Relaxed structures: Fm-3m CaS(100) on P63/mmc CuAlO2(10-10)

4 cells of CaS(100) on 2 of CuAlO2(10-10), with [001] along [1-210]; the film is strained by −0.3% and −0.6% in the plane and +0.4% along its normal. The learned potential PET-MAD placed the film on the substrate, for up to three pairs of terminations. DFT then relaxed up to 6 Å on each side of the interface, with the rest of the substrate held and the rest of the film rigid, and the same atoms of each slab alone.

The interface (32 Al, 28 Ca, 32 Cu, 64 O and 28 S atoms), relaxed in r2SCAN+rVV10:
184
Lattice="5.667 0 0 0 11.297 0 0 0 51.84" pbc="T T F"
O 0 0.961 6.639
O 2.833 0.961 6.639
Cu 0 2.819 6.61
Cu 2.834 2.819 6.61
O 2.831 4.678 6.641
O 5.665 4.678 6.641
Al 1.416 0.203 7.458
Al 4.25 0.203 7.458
Al 1.415 5.437 7.457
Al 4.249 5.437 7.457
O 2.831 6.596 8.167
O 5.665 6.596 8.167
O 2.833 10.343 8.169
O 5.666 10.343 8.169
Cu 2.831 8.469 8.267
Cu 5.665 8.469 8.267
O 1.417 0.965 9.145
O 4.251 0.965 9.145
Cu 1.416 2.822 9.143
Cu 4.249 2.822 9.143
O 1.416 4.679 9.145
O 4.249 4.679 9.145
Al 2.833 5.67 9.903
Al 5.666 5.67 9.903
Al 0 11.273 9.904
Al 2.833 11.273 9.904
O 1.416 6.624 10.716
O 4.25 6.624 10.716
Cu 1.418 8.472 10.708
Cu 4.251 8.472 10.708
O 1.417 10.319 10.718
O 4.251 10.319 10.718
O 0 0.956 11.549
O 2.834 0.956 11.549
Cu 0.001 2.824 11.546
Cu 2.834 2.824 11.546
O 2.833 4.691 11.549
O 5.666 4.691 11.549
Al 1.417 0 12.366
Al 4.25 0 12.366
Al 1.417 5.649 12.366
Al 4.25 5.649 12.366
O 0 6.611 13.184
O 2.834 6.611 13.184
Cu 0 8.473 13.184
Cu 2.834 8.473 13.184
O 0 10.334 13.184
O 2.834 10.334 13.184
O 1.417 0.963 14.002
O 4.25 0.963 14.002
Cu 1.417 2.824 14.002
Cu 4.25 2.824 14.002
O 1.417 4.686 14.002
O 4.25 4.686 14.002
Al 0 0 14.82
Al 2.834 0 14.82
Al 0 5.649 14.82
Al 2.834 5.649 14.82
O 1.417 6.611 15.638
O 4.25 6.611 15.638
Cu 1.417 8.473 15.638
Cu 4.25 8.473 15.638
O 1.417 10.334 15.638
O 4.25 10.334 15.638
O 0 0.963 16.456
O 2.834 0.963 16.456
Cu 0 2.824 16.456
Cu 2.834 2.824 16.456
O 0 4.686 16.456
O 2.834 4.686 16.456
Al 1.417 0 17.274
Al 4.25 0 17.274
Al 1.417 5.649 17.274
Al 4.25 5.649 17.274
O 0 6.611 18.092
O 2.834 6.611 18.092
Cu 0 8.473 18.092
Cu 2.834 8.473 18.092
O 0 10.334 18.092
O 2.834 10.334 18.092
O 1.417 0.963 18.91
O 4.25 0.963 18.91
Cu 1.417 2.824 18.91
Cu 4.25 2.824 18.91
O 1.417 4.686 18.91
O 4.25 4.686 18.91
Al 0 0 19.728
Al 2.834 0 19.728
Al 0 5.649 19.728
Al 2.834 5.649 19.728
O 1.417 6.604 20.545
Cu 1.417 8.473 20.545
Cu 4.25 8.473 20.546
O 1.417 10.341 20.544
O 4.25 6.608 20.551
O 4.25 10.338 20.551
O 2.84 0.974 21.375
O 5.661 0.974 21.375
Cu 2.838 2.824 21.378
Cu 5.662 2.824 21.378
O 2.839 4.674 21.375
O 5.662 4.674 21.375
Al 1.417 0.032 22.181
Al 4.25 0.016 22.192
Al 1.417 5.616 22.181
Al 4.25 5.633 22.192
Cu 0.022 8.472 22.94
Cu 2.812 8.472 22.94
O 0.017 6.614 22.959
O 2.817 6.614 22.959
O 0.017 10.331 22.958
O 2.817 10.331 22.958
Cu 1.417 2.824 23.808
Cu 4.25 2.824 23.823
O 1.417 0.959 23.875
O 4.25 0.961 23.927
O 1.417 4.688 23.874
O 4.25 4.687 23.926
Al 0.006 5.815 24.626
Al 2.828 5.816 24.627
Al 0.007 11.128 24.626
Al 2.827 11.128 24.626
O 4.251 6.668 25.329
Cu 4.251 8.472 25.26
O 4.251 10.276 25.326
O 1.417 6.442 25.589
O 1.417 10.498 25.589
Cu 1.416 8.471 25.864
S 1.415 2.811 27.892
Ca 1.415 5.661 28.045
Ca 1.415 11.26 28.046
S 4.249 0.035 28.186
Ca 4.249 2.811 28.212
S 4.249 5.587 28.181
S 1.415 8.461 28.21
Ca 4.249 8.459 28.248
Ca 1.415 2.812 30.914
S 4.249 2.812 30.981
S 1.415 5.628 30.951
Ca 4.249 5.625 30.969
Ca 1.415 8.46 31.009
S 4.249 8.459 30.998
S 1.415 11.292 30.953
Ca 4.249 11.294 30.97
S 1.415 2.812 33.81
Ca 4.248 2.812 33.81
Ca 1.415 5.636 33.81
S 4.248 5.636 33.81
S 1.415 8.46 33.81
Ca 4.248 8.46 33.81
Ca 1.415 11.284 33.81
S 4.248 11.284 33.81
Ca 1.415 2.812 36.664
S 4.248 2.812 36.664
S 1.415 5.636 36.664
Ca 4.248 5.636 36.664
Ca 1.415 8.46 36.664
S 4.248 8.46 36.664
S 1.415 11.284 36.664
Ca 4.248 11.284 36.664
S 1.415 2.812 39.518
Ca 4.248 2.812 39.518
Ca 1.415 5.636 39.518
S 4.248 5.636 39.518
S 1.415 8.46 39.518
Ca 4.248 8.46 39.518
Ca 1.415 11.284 39.518
S 4.248 11.284 39.518
S 4.251 2.812 42.344
S 1.417 5.636 42.344
S 4.251 8.46 42.344
S 1.417 11.285 42.344
Ca 1.419 2.811 42.379
Ca 4.252 5.636 42.379
Ca 1.419 8.46 42.379
Ca 4.252 11.284 42.379
Ca 4.253 2.81 45.142
Ca 1.42 5.635 45.142
Ca 4.253 8.459 45.142
Ca 1.42 11.283 45.142
S 1.42 2.812 45.224
S 4.253 5.636 45.224
S 1.42 8.46 45.224
S 4.253 11.285 45.224

The strained slab of Fm-3m CaS(100) alone (28 Ca and 28 S atoms), relaxed in r2SCAN+rVV10:
56
Lattice="5.667 0 0 0 11.297 0 0 0 30.24" pbc="T T F"
S 1.414 2.812 6.558
S 4.247 5.636 6.558
S 1.414 8.461 6.558
S 4.247 11.285 6.558
Ca 4.247 2.812 6.652
Ca 1.414 5.636 6.652
Ca 4.247 8.461 6.652
Ca 1.414 11.285 6.652
Ca 1.413 2.812 9.412
S 4.246 2.813 9.434
S 1.413 5.637 9.434
Ca 4.246 5.637 9.412
Ca 1.413 8.461 9.413
S 4.246 8.461 9.434
S 1.413 11.285 9.434
Ca 4.246 11.285 9.412
S 1.412 2.813 12.267
Ca 4.245 2.813 12.267
Ca 1.412 5.637 12.267
S 4.245 5.637 12.267
S 1.412 8.461 12.267
Ca 4.245 8.461 12.267
Ca 1.412 11.286 12.267
S 4.245 11.286 12.267
Ca 1.412 2.813 15.12
S 4.245 2.813 15.12
S 1.412 5.637 15.12
Ca 4.245 5.637 15.12
Ca 1.412 8.461 15.12
S 4.245 8.461 15.12
S 1.412 11.286 15.12
Ca 4.245 11.286 15.12
S 1.412 2.813 17.974
Ca 4.245 2.813 17.974
Ca 1.412 5.637 17.974
S 4.245 5.637 17.974
S 1.412 8.461 17.974
Ca 4.245 8.461 17.974
Ca 1.412 11.286 17.974
S 4.245 11.286 17.974
Ca 1.415 2.813 20.835
S 4.247 2.813 20.8
S 1.414 5.638 20.8
Ca 4.249 5.637 20.835
Ca 1.415 8.461 20.835
S 4.247 8.462 20.8
S 1.414 11.286 20.8
Ca 4.249 11.286 20.835
Ca 4.25 2.812 23.598
Ca 1.416 5.636 23.598
Ca 4.25 8.46 23.598
Ca 1.416 11.284 23.598
S 1.416 2.813 23.68
S 4.25 5.638 23.68
S 1.416 8.462 23.68
S 4.25 11.286 23.68
